Relaxed structures from a DFT study of the ligand transfer O* + TiF4 → O-TiF3* + F*, which hands F to a top Si atom (originally bonded to 4 O) on amorphous SiO2 with 1.4 free OH per nm²

They can include metastable forms and reference structures, such as a clean host or a free molecule. Learned potentials proposed many of the starting structures, and made any amorphous part.

A slab (F4H8O58Si29Ti), relaxed in r2SCAN+rVV10 with the first 34 atoms held:
100
Lattice="12.0481 0 0 -0.1842 12.0409 0 0 0 25" pbc="T T F"
H 6.495 8.504 6
H 1.397 2.37 6.221
H 5.891 4.253 6.189
H 11.44 11.547 6.235
O 0.269 11.591 6.618
O 0.771 2.226 6.933
O 8.161 3.645 7.092
H 10.633 4.226 7.212
Si 6.606 3.958 7.436
Si 6.571 8.685 7.449
Si 0.771 0.764 7.654
O 7.192 10.182 7.744
H 2.94 4.14 7.884
Si 9.444 3.98 8.027
O 5.941 2.668 8.148
O 7.549 7.546 8.092
O 5.076 8.57 8.086
O 2.237 0.405 8.21
O 6.488 5.182 8.481
O 9.145 0.083 8.704
O 11.695 0.874 8.784
O 9.067 5.368 8.81
O 3.884 10.753 8.875
O 9.703 2.679 8.951
Si 7.654 6.183 8.968
Si 7.948 10.878 9.001
Si 3.326 0.06 9.347
Si 10.2 1.178 9.301
Si 4.285 9.267 9.312
O 8.806 9.659 9.647
O 2.968 8.441 9.835
O 6.863 11.426 10.101
O 5.329 9.28 10.562
O 2.308 11.819 10.685
Si 2.979 4.296 9.357
O 3.07 5.889 9.525
Si 5.341 2.506 9.635
O 4.485 1.142 9.651
O 4.336 3.699 10.004
O 1.748 3.647 10.214
O 6.594 2.647 10.646
O 7.388 6.406 10.55
Si 2.86 7.042 10.608
O 10.464 1.076 10.869
O 1.401 6.799 11.276
Si 9.11 9.534 11.276
O 9.174 3.246 11.539
O 4.093 7.127 11.672
O 10.524 10.174 11.725
Si 7.068 11.626 11.682
Si 7.738 2.519 11.756
Si 1.372 3.325 11.772
O 9.012 8.002 11.784
O 8.114 0.94 11.857
Si 10.459 2.297 11.922
O 11.813 3.157 11.879
Si 7.739 7.013 12.004
Si 5.048 8.423 11.957
O 7.951 10.338 12.085
Si 2.035 0.295 12.165
O 2.098 1.936 12.23
O 6.452 7.861 12.534
O 0.316 11.917 12.498
O 5.791 11.927 12.643
O 1.774 4.635 12.687
Si 1.198 6.173 12.764
O 4.314 9.394 13.007
Si 11.337 10.766 13.008
O 8.095 5.895 13.128
O 7.231 2.98 13.192
O 10.209 1.591 13.333
O 2.829 11.637 13.255
O 11.734 6.128 13.362
O 0.217 9.556 13.553
O 1.936 7.317 13.683
Si 3.613 10.436 14.03
O 10.254 11.327 14.143
Si 9.331 0.522 14.229
Si 6.258 0.08 14.278
F 5.187 5.241 14.312
O 7.693 11.713 14.318
Si 1.2 8.591 14.417
Si 8.293 5.655 14.729
Si 7.533 2.641 14.75
O 2.464 9.569 14.867
O 4.856 11.174 14.866
O 6.251 1.58 14.981
Si 11.41 6.363 14.963
O 9.786 6.185 15.121
O 8.815 1.743 15.244
O 7.853 4.172 15.277
O 0.091 7.802 15.375
O 7.193 6.613 15.526
H 7.307 7.567 15.46
F 4.986 7.956 15.688
Ti 4.948 6.181 15.786
O 0.003 5.203 15.888
F 3.199 5.957 16.005
H 0.915 5.322 16.17
F 5.5 5.4 17.256

A slab (F4H8O58Si29Ti), relaxed in r2SCAN+rVV10 with the first 34 atoms held:
100
Lattice="12.0481 0 0 -0.1842 12.0409 0 0 0 25" pbc="T T F"
H 6.495 8.504 6
H 1.397 2.37 6.221
H 5.891 4.253 6.189
H 11.44 11.547 6.235
O 0.269 11.591 6.618
O 0.771 2.226 6.933
O 8.161 3.645 7.092
H 10.633 4.226 7.212
Si 6.606 3.958 7.436
Si 6.571 8.685 7.449
Si 0.771 0.764 7.654
O 7.192 10.182 7.744
H 2.94 4.14 7.884
Si 9.444 3.98 8.027
O 5.941 2.668 8.148
O 7.549 7.546 8.092
O 5.076 8.57 8.086
O 2.237 0.405 8.21
O 6.488 5.182 8.481
O 9.145 0.083 8.704
O 11.695 0.874 8.784
O 9.067 5.368 8.81
O 3.884 10.753 8.875
O 9.703 2.679 8.951
Si 7.654 6.183 8.968
Si 7.948 10.878 9.001
Si 3.326 0.06 9.347
Si 10.2 1.178 9.301
Si 4.285 9.267 9.312
O 8.806 9.659 9.647
O 2.968 8.441 9.835
O 6.863 11.426 10.101
O 5.329 9.28 10.562
O 2.308 11.819 10.685
Si 2.979 4.293 9.355
O 3.076 5.886 9.522
Si 5.34 2.504 9.633
O 4.485 1.141 9.651
O 4.334 3.696 10.006
O 1.745 3.639 10.203
O 6.593 2.646 10.643
O 7.379 6.389 10.554
Si 2.866 7.04 10.602
O 10.465 1.081 10.871
O 1.409 6.794 11.27
Si 9.108 9.525 11.279
O 9.171 3.251 11.532
Si 7.738 2.518 11.749
O 4.097 7.125 11.669
O 9.015 7.982 11.741
O 10.52 10.163 11.737
Si 7.07 11.622 11.683
Si 1.374 3.32 11.763
O 8.114 0.94 11.854
Si 10.457 2.304 11.922
O 11.813 3.164 11.883
Si 7.743 7.01 12.002
Si 5.052 8.423 11.957
O 7.945 10.33 12.084
Si 2.021 0.288 12.16
O 2.09 1.929 12.228
O 6.452 7.854 12.533
O 0.305 11.91 12.491
O 5.788 11.926 12.638
O 1.799 4.626 12.671
Si 1.217 6.163 12.756
O 4.325 9.386 13.022
Si 11.327 10.762 13.02
O 8.078 5.89 13.138
O 7.222 2.988 13.181
O 2.812 11.624 13.25
O 10.197 1.625 13.345
O 11.754 6.097 13.346
O 0.215 9.564 13.582
O 1.941 7.311 13.679
Si 3.605 10.435 14.028
O 10.26 11.366 14.14
Si 9.326 0.541 14.243
Si 6.246 0.085 14.273
O 7.685 11.734 14.308
Si 1.196 8.579 14.422
F 9.156 8.718 14.541
Si 7.507 2.654 14.744
Si 8.329 5.657 14.731
O 2.472 9.551 14.871
O 4.834 11.195 14.859
O 6.231 1.59 14.969
Si 11.461 6.311 14.953
O 9.863 6 15.128
O 8.797 1.775 15.247
O 7.77 4.2 15.272
O 0.094 7.764 15.368
H 6.548 6.875 15.475
O 7.505 6.826 15.565
O 0.216 5.238 15.862
H 11.868 4.375 15.995
Ti 8.372 8.895 16.123
F 6.623 9.191 16.149
F 8.942 10.492 16.606
F 9.086 7.954 17.422

A slab (F4H8O58Si29Ti), relaxed in r2SCAN+rVV10 with the first 34 atoms held:
100
Lattice="12.0481 0 0 -0.1842 12.0409 0 0 0 25" pbc="T T F"
H 6.495 8.504 6
H 1.397 2.37 6.221
H 5.891 4.253 6.189
H 11.44 11.547 6.235
O 0.269 11.591 6.618
O 0.771 2.226 6.933
O 8.161 3.645 7.092
H 10.633 4.226 7.212
Si 6.606 3.958 7.436
Si 6.571 8.685 7.449
Si 0.771 0.764 7.654
O 7.192 10.182 7.744
H 2.94 4.14 7.884
Si 9.444 3.98 8.027
O 5.941 2.668 8.148
O 7.549 7.546 8.092
O 5.076 8.57 8.086
O 2.237 0.405 8.21
O 6.488 5.182 8.481
O 9.145 0.083 8.704
O 11.695 0.874 8.784
O 9.067 5.368 8.81
O 3.884 10.753 8.875
O 9.703 2.679 8.951
Si 7.654 6.183 8.968
Si 7.948 10.878 9.001
Si 3.326 0.06 9.347
Si 10.2 1.178 9.301
Si 4.285 9.267 9.312
O 8.806 9.659 9.647
O 2.968 8.441 9.835
O 6.863 11.426 10.101
O 5.329 9.28 10.562
O 2.308 11.819 10.685
Si 2.976 4.291 9.355
O 3.068 5.884 9.525
Si 5.34 2.506 9.633
O 4.484 1.142 9.651
O 4.333 3.697 10.006
O 1.744 3.636 10.205
O 6.592 2.651 10.643
O 7.38 6.389 10.555
Si 2.866 7.041 10.603
O 10.465 1.08 10.871
O 1.41 6.805 11.278
Si 9.109 9.524 11.278
O 9.172 3.25 11.533
Si 7.738 2.519 11.749
O 4.098 7.124 11.668
O 9.017 7.981 11.741
O 10.52 10.162 11.738
Si 7.07 11.622 11.682
Si 1.371 3.317 11.765
O 8.111 0.941 11.85
Si 10.456 2.3 11.925
O 11.812 3.16 11.884
Si 7.745 7.009 12.004
Si 5.055 8.422 11.955
O 7.946 10.33 12.083
Si 2.022 0.287 12.161
O 2.091 1.927 12.23
O 6.455 7.855 12.53
O 0.308 11.904 12.493
O 5.788 11.923 12.639
O 1.8 4.626 12.671
Si 1.217 6.162 12.757
O 4.324 9.383 13.021
Si 11.326 10.759 13.021
O 8.077 5.891 13.142
O 7.223 2.987 13.182
O 10.192 1.612 13.341
O 11.755 6.102 13.346
O 2.814 11.623 13.25
O 0.216 9.555 13.577
O 1.946 7.299 13.696
Si 3.61 10.435 14.026
O 10.263 11.357 14.146
Si 9.329 0.535 14.249
Si 6.25 0.084 14.273
O 7.687 11.728 14.309
Si 1.2 8.579 14.42
F 9.11 8.728 14.536
Si 7.513 2.651 14.744
Si 8.335 5.654 14.734
O 2.476 9.548 14.871
O 4.838 11.19 14.86
O 6.233 1.588 14.969
Si 11.459 6.311 14.95
O 9.865 6.021 15.116
O 8.796 1.767 15.249
O 7.772 4.198 15.273
O 0.105 7.766 15.382
H 6.547 6.806 15.575
O 7.509 6.815 15.58
O 0.138 5.161 15.83
Ti 8.359 8.885 16.136
F 6.608 9.159 16.228
H 0.864 5.427 16.395
F 8.922 10.487 16.612
F 9.124 7.953 17.413

A slab (F4H8O58Si29Ti), relaxed in r2SCAN+rVV10 with the first 34 atoms held:
100
Lattice="12.0481 0 0 -0.1842 12.0409 0 0 0 25" pbc="T T F"
H 6.495 8.504 6
H 1.397 2.37 6.221
H 5.891 4.253 6.189
H 11.44 11.547 6.235
O 0.269 11.591 6.618
O 0.771 2.226 6.933
O 8.161 3.645 7.092
H 10.633 4.226 7.212
Si 6.606 3.958 7.436
Si 6.571 8.685 7.449
Si 0.771 0.764 7.654
O 7.192 10.182 7.744
H 2.94 4.14 7.884
Si 9.444 3.98 8.027
O 5.941 2.668 8.148
O 7.549 7.546 8.092
O 5.076 8.57 8.086
O 2.237 0.405 8.21
O 6.488 5.182 8.481
O 9.145 0.083 8.704
O 11.695 0.874 8.784
O 9.067 5.368 8.81
O 3.884 10.753 8.875
O 9.703 2.679 8.951
Si 7.654 6.183 8.968
Si 7.948 10.878 9.001
Si 3.326 0.06 9.347
Si 10.2 1.178 9.301
Si 4.285 9.267 9.312
O 8.806 9.659 9.647
O 2.968 8.441 9.835
O 6.863 11.426 10.101
O 5.329 9.28 10.562
O 2.308 11.819 10.685
Si 2.957 4.302 9.366
O 4.473 1.151 9.648
Si 5.328 2.512 9.628
O 2.99 5.891 9.574
O 4.327 3.712 9.996
O 1.732 3.65 10.23
O 7.334 6.417 10.535
O 6.581 2.629 10.637
Si 2.845 7.064 10.647
O 10.476 1.099 10.874
Si 9.117 9.482 11.293
O 1.421 6.908 11.402
O 9.138 3.25 11.543
Si 7.719 2.491 11.747
O 4.093 7.124 11.69
Si 7.09 11.601 11.675
O 8.131 0.92 11.845
Si 1.336 3.355 11.787
O 8.97 7.94 11.79
O 10.538 10.072 11.815
Si 10.438 2.322 11.928
O 11.776 3.208 11.887
Si 5.035 8.437 11.943
Si 7.65 7 12.008
O 7.972 10.32 12.081
Si 2.027 0.3 12.164
O 2.024 1.943 12.237
O 6.431 7.925 12.532
O 0.349 11.816 12.532
O 5.805 11.885 12.625
O 1.745 4.668 12.712
Si 1.127 6.2 12.833
O 4.268 9.439 12.918
O 7.781 5.808 13.1
Si 11.332 10.717 13.098
O 7.17 2.906 13.178
O 11.594 5.982 13.16
O 2.9 11.741 13.242
O 10.21 1.633 13.353
O 0.164 9.539 13.791
O 1.661 7.285 13.938
Si 3.672 10.504 13.961
Si 9.319 0.563 14.233
O 10.25 11.377 14.171
Si 6.277 0.009 14.255
O 7.712 11.715 14.303
Si 10.825 6.108 14.568
Si 1.287 8.73 14.646
O 9.604 5.092 14.746
Si 7.998 5.413 14.671
F 10.325 7.596 14.699
Si 7.352 2.564 14.754
O 2.601 9.663 14.836
O 4.922 11.093 14.855
O 6.137 1.477 14.97
O 8.724 1.789 15.219
O 7.289 4.082 15.327
O 7.551 6.709 15.514
O 11.865 5.875 15.825
O 0.713 8.422 16.121
H 11.905 5.001 16.225
H 7.754 6.767 16.45
F 10.303 7.265 17.525
Ti 0.018 7.512 17.51
F 0.954 6.157 18.161
F 0.179 8.674 18.815

A slab (F4H8O58Si29Ti), relaxed in r2SCAN+rVV10 with the first 34 atoms held:
100
Lattice="12.0481 0 0 -0.1842 12.0409 0 0 0 25" pbc="T T F"
H 6.495 8.504 6
H 1.397 2.37 6.221
H 5.891 4.253 6.189
H 11.44 11.547 6.235
O 0.269 11.591 6.618
O 0.771 2.226 6.933
O 8.161 3.645 7.092
H 10.633 4.226 7.212
Si 6.606 3.958 7.436
Si 6.571 8.685 7.449
Si 0.771 0.764 7.654
O 7.192 10.182 7.744
H 2.94 4.14 7.884
Si 9.444 3.98 8.027
O 5.941 2.668 8.148
O 7.549 7.546 8.092
O 5.076 8.57 8.086
O 2.237 0.405 8.21
O 6.488 5.182 8.481
O 9.145 0.083 8.704
O 11.695 0.874 8.784
O 9.067 5.368 8.81
O 3.884 10.753 8.875
O 9.703 2.679 8.951
Si 7.654 6.183 8.968
Si 7.948 10.878 9.001
Si 3.326 0.06 9.347
Si 10.2 1.178 9.301
Si 4.285 9.267 9.312
O 8.806 9.659 9.647
O 2.968 8.441 9.835
O 6.863 11.426 10.101
O 5.329 9.28 10.562
O 2.308 11.819 10.685
Si 2.962 4.301 9.367
O 4.472 1.151 9.647
Si 5.329 2.51 9.627
O 2.994 5.891 9.573
O 4.332 3.712 9.998
O 1.737 3.651 10.231
O 7.337 6.412 10.539
O 6.591 2.61 10.624
Si 2.846 7.063 10.646
O 10.47 1.096 10.875
Si 9.118 9.481 11.29
O 1.422 6.906 11.401
O 9.134 3.244 11.549
Si 7.715 2.486 11.748
O 4.096 7.122 11.687
Si 7.088 11.596 11.677
Si 1.333 3.356 11.787
O 8.971 7.941 11.79
O 10.54 10.07 11.806
O 8.13 0.915 11.87
Si 10.438 2.32 11.93
O 11.772 3.212 11.876
Si 5.035 8.436 11.942
Si 7.654 6.997 12.012
O 7.973 10.317 12.081
Si 2.027 0.3 12.164
O 2.016 1.942 12.237
O 6.432 7.925 12.534
O 0.353 11.806 12.536
O 5.802 11.872 12.623
O 1.737 4.668 12.714
Si 1.129 6.204 12.836
O 4.266 9.434 12.918
O 7.802 5.83 13.125
Si 11.328 10.711 13.095
O 7.139 2.916 13.161
O 11.595 6.006 13.17
O 2.907 11.746 13.236
O 10.225 1.629 13.355
O 0.146 9.524 13.791
O 1.674 7.287 13.934
Si 3.67 10.504 13.958
Si 9.307 0.564 14.218
O 10.235 11.37 14.158
Si 6.272 0.003 14.255
O 7.704 11.703 14.314
Si 10.816 6.079 14.576
Si 1.285 8.728 14.642
Si 7.325 2.57 14.738
O 9.612 5.04 14.724
Si 8.009 5.399 14.698
F 10.238 7.548 14.715
O 2.591 9.672 14.827
O 4.919 11.085 14.855
O 6.12 1.474 14.955
O 8.703 1.798 15.187
O 7.256 4.082 15.314
O 7.581 6.58 15.702
H 8.065 7.408 15.701
O 11.849 5.87 15.835
O 0.718 8.417 16.115
H 11.86 5.012 16.272
Ti 0.078 7.523 17.542
F 10.364 7.36 17.566
F 0.963 6.116 18.153
F 0.336 8.671 18.84

A slab (F4H8O58Si29Ti), relaxed in r2SCAN+rVV10 with the first 34 atoms held:
100
Lattice="12.0481 0 0 -0.1842 12.0409 0 0 0 25" pbc="T T F"
H 6.495 8.504 6
H 1.397 2.37 6.221
H 5.891 4.253 6.189
H 11.44 11.547 6.235
O 0.269 11.591 6.618
O 0.771 2.226 6.933
O 8.161 3.645 7.092
H 10.633 4.226 7.212
Si 6.606 3.958 7.436
Si 6.571 8.685 7.449
Si 0.771 0.764 7.654
O 7.192 10.182 7.744
H 2.94 4.14 7.884
Si 9.444 3.98 8.027
O 5.941 2.668 8.148
O 7.549 7.546 8.092
O 5.076 8.57 8.086
O 2.237 0.405 8.21
O 6.488 5.182 8.481
O 9.145 0.083 8.704
O 11.695 0.874 8.784
O 9.067 5.368 8.81
O 3.884 10.753 8.875
O 9.703 2.679 8.951
Si 7.654 6.183 8.968
Si 7.948 10.878 9.001
Si 3.326 0.06 9.347
Si 10.2 1.178 9.301
Si 4.285 9.267 9.312
O 8.806 9.659 9.647
O 2.968 8.441 9.835
O 6.863 11.426 10.101
O 5.329 9.28 10.562
O 2.308 11.819 10.685
Si 2.951 4.295 9.367
O 4.471 1.152 9.647
Si 5.327 2.513 9.627
O 2.967 5.884 9.585
O 4.327 3.715 9.996
O 1.728 3.623 10.217
O 7.345 6.416 10.54
O 6.586 2.621 10.627
Si 2.844 7.065 10.651
O 10.472 1.098 10.875
Si 9.115 9.488 11.289
O 1.426 6.938 11.421
O 9.135 3.246 11.546
Si 7.714 2.491 11.748
O 4.103 7.117 11.681
Si 7.084 11.599 11.677
Si 1.337 3.349 11.782
O 8.977 7.95 11.799
O 10.534 10.086 11.805
O 8.123 0.918 11.863
Si 10.436 2.32 11.933
O 11.775 3.205 11.891
Si 5.04 8.431 11.94
Si 7.664 6.999 12.012
O 7.968 10.319 12.082
Si 2.028 0.296 12.165
O 2.018 1.936 12.237
O 6.438 7.923 12.533
O 0.359 11.794 12.549
O 5.795 11.872 12.623
O 1.767 4.671 12.677
Si 1.127 6.191 12.831
O 4.269 9.423 12.922
O 7.816 5.839 13.129
O 11.59 5.954 13.129
Si 11.316 10.716 13.1
O 7.146 2.92 13.165
O 2.912 11.741 13.233
O 10.209 1.626 13.355
O 0.099 9.507 13.809
O 1.629 7.269 13.964
Si 3.666 10.497 13.953
Si 9.299 0.567 14.229
O 10.229 11.373 14.167
Si 6.263 0.005 14.254
O 7.696 11.705 14.312
O 9.625 4.877 14.641
Si 11.011 5.662 14.607
Si 1.261 8.722 14.639
Si 7.32 2.575 14.743
Si 8.065 5.366 14.679
O 2.57 9.664 14.807
O 4.912 11.081 14.855
O 6.112 1.478 14.952
O 8.692 1.796 15.199
F 10.662 7.119 15.219
O 7.25 4.091 15.316
O 0.128 4.963 15.462
H 8.153 7.43 15.604
O 7.765 6.559 15.718
O 0.713 8.465 16.146
H 0.036 4.941 16.42
F 9.874 8.953 16.857
Ti 11.401 8.162 17.264
F 11.281 6.442 17.718
F 11.875 8.941 18.755

A slab (F4H8O58Si29Ti), relaxed in r2SCAN+rVV10 with the first 34 atoms held:
100
Lattice="12.0481 0 0 -0.1842 12.0409 0 0 0 25" pbc="T T F"
H 6.495 8.504 6
H 1.397 2.37 6.221
H 5.891 4.253 6.189
H 11.44 11.547 6.235
O 0.269 11.591 6.618
O 0.771 2.226 6.933
O 8.161 3.645 7.092
H 10.633 4.226 7.212
Si 6.606 3.958 7.436
Si 6.571 8.685 7.449
Si 0.771 0.764 7.654
O 7.192 10.182 7.744
H 2.94 4.14 7.884
Si 9.444 3.98 8.027
O 5.941 2.668 8.148
O 7.549 7.546 8.092
O 5.076 8.57 8.086
O 2.237 0.405 8.21
O 6.488 5.182 8.481
O 9.145 0.083 8.704
O 11.695 0.874 8.784
O 9.067 5.368 8.81
O 3.884 10.753 8.875
O 9.703 2.679 8.951
Si 7.654 6.183 8.968
Si 7.948 10.878 9.001
Si 3.326 0.06 9.347
Si 10.2 1.178 9.301
Si 4.285 9.267 9.312
O 8.806 9.659 9.647
O 2.968 8.441 9.835
O 6.863 11.426 10.101
O 5.329 9.28 10.562
O 2.308 11.819 10.685
Si 2.96 4.301 9.366
O 4.472 1.151 9.648
Si 5.329 2.511 9.628
O 2.992 5.89 9.574
O 4.33 3.713 9.998
O 1.735 3.647 10.227
O 7.333 6.417 10.536
O 6.586 2.622 10.632
Si 2.846 7.063 10.646
O 10.472 1.097 10.875
Si 9.116 9.48 11.292
O 1.423 6.908 11.402
O 9.138 3.248 11.545
Si 7.718 2.49 11.748
O 4.093 7.123 11.689
Si 7.089 11.599 11.676
Si 1.339 3.353 11.785
O 8.968 7.939 11.79
O 10.539 10.069 11.811
O 8.13 0.919 11.857
Si 10.439 2.321 11.928
O 11.778 3.205 11.881
Si 5.033 8.437 11.943
Si 7.648 7 12.01
O 7.973 10.32 12.081
Si 2.026 0.299 12.164
O 2.025 1.941 12.237
O 6.43 7.928 12.532
O 0.346 11.817 12.529
O 5.803 11.879 12.624
O 1.75 4.665 12.708
Si 1.129 6.196 12.831
O 4.263 9.437 12.918
O 7.772 5.81 13.104
Si 11.329 10.717 13.093
O 7.16 2.913 13.172
O 11.596 5.971 13.152
O 2.895 11.738 13.243
O 10.215 1.635 13.355
O 0.161 9.541 13.788
O 1.654 7.282 13.938
Si 3.668 10.501 13.963
Si 9.313 0.564 14.225
O 10.243 11.376 14.163
Si 6.273 0.007 14.254
O 7.707 11.712 14.307
Si 10.825 6.1 14.558
Si 1.281 8.728 14.644
Si 7.343 2.568 14.748
O 9.605 5.083 14.738
Si 8 5.414 14.673
F 10.321 7.588 14.676
O 2.597 9.659 14.837
O 4.917 11.091 14.855
O 6.131 1.478 14.963
O 8.716 1.792 15.208
O 7.283 4.084 15.324
O 7.573 6.709 15.527
O 11.858 5.875 15.821
O 0.699 8.422 16.118
H 11.864 5.014 16.252
H 7.885 6.818 16.429
F 10.252 7.275 17.471
Ti -0.032 7.526 17.497
F 0.881 6.175 18.185
F 0.096 8.7 18.792

A slab (F4H8O58Si29Ti), relaxed in r2SCAN+rVV10 with the first 34 atoms held:
100
Lattice="12.0481 0 0 -0.1842 12.0409 0 0 0 25" pbc="T T F"
H 6.495 8.504 6
H 1.397 2.37 6.221
H 5.891 4.253 6.189
H 11.44 11.547 6.235
O 0.269 11.591 6.618
O 0.771 2.226 6.933
O 8.161 3.645 7.092
H 10.633 4.226 7.212
Si 6.606 3.958 7.436
Si 6.571 8.685 7.449
Si 0.771 0.764 7.654
O 7.192 10.182 7.744
H 2.94 4.14 7.884
Si 9.444 3.98 8.027
O 5.941 2.668 8.148
O 7.549 7.546 8.092
O 5.076 8.57 8.086
O 2.237 0.405 8.21
O 6.488 5.182 8.481
O 9.145 0.083 8.704
O 11.695 0.874 8.784
O 9.067 5.368 8.81
O 3.884 10.753 8.875
O 9.703 2.679 8.951
Si 7.654 6.183 8.968
Si 7.948 10.878 9.001
Si 3.326 0.06 9.347
Si 10.2 1.178 9.301
Si 4.285 9.267 9.312
O 8.806 9.659 9.647
O 2.968 8.441 9.835
O 6.863 11.426 10.101
O 5.329 9.28 10.562
O 2.308 11.819 10.685
Si 2.983 4.29 9.372
Si 5.349 2.498 9.627
O 3.05 5.881 9.565
O 4.484 1.141 9.654
O 4.349 3.694 10.013
O 1.756 3.637 10.237
O 7.396 6.418 10.549
O 6.663 2.601 10.557
Si 2.871 7.053 10.636
O 10.407 1.013 10.883
Si 9.201 9.517 11.23
O 1.436 6.824 11.362
O 10.702 10.042 11.485
O 9.2 3.174 11.666
O 4.118 7.136 11.681
Si 7.134 11.612 11.685
Si 7.706 2.542 11.764
Si 1.368 3.291 11.788
O 9.052 8.002 11.764
O 11.811 3.062 11.88
O 8.073 0.974 11.983
Si 10.465 2.179 11.994
Si 7.757 7.047 11.996
Si 5.064 8.44 11.965
O 8.123 10.405 12.068
Si 2.059 0.286 12.171
O 2.123 1.925 12.245
O 6.49 7.929 12.508
O 0.344 11.879 12.454
O 1.709 4.607 12.722
O 5.88 11.781 12.699
Si 1.226 6.171 12.836
Si 11.419 10.63 12.824
O 4.319 9.388 13.03
O 7.001 3.166 13.051
O 8.099 5.947 13.126
O 0.38 9.465 13.342
O 2.872 11.652 13.258
O 10.391 1.412 13.435
O 11.74 6.171 13.426
H 10.871 4.558 13.494
O 1.979 7.246 13.81
O 10.205 11.019 13.839
Si 3.647 10.457 14.044
O 10.333 4.053 14.129
Si 6.323 0.038 14.318
Si 9.464 0.27 14.368
Si 1.258 8.607 14.4
O 7.744 11.661 14.525
Si 7.366 2.808 14.59
Si 8.211 5.809 14.755
O 6.236 1.601 14.86
O 8.723 1.972 14.918
O 2.495 9.591 14.882
O 4.887 11.167 14.905
Si 11.316 6.562 14.988
O 9.708 6.445 15.147
F 0.247 2.313 15.166
Ti 10.574 2.694 15.243
O 7.686 4.296 15.212
O 0.056 7.96 15.353
O 7.151 6.756 15.527
H 7.389 7.676 15.656
F 10.283 0.488 15.778
F -0.08 5.478 15.936
F 10.266 3.273 16.87
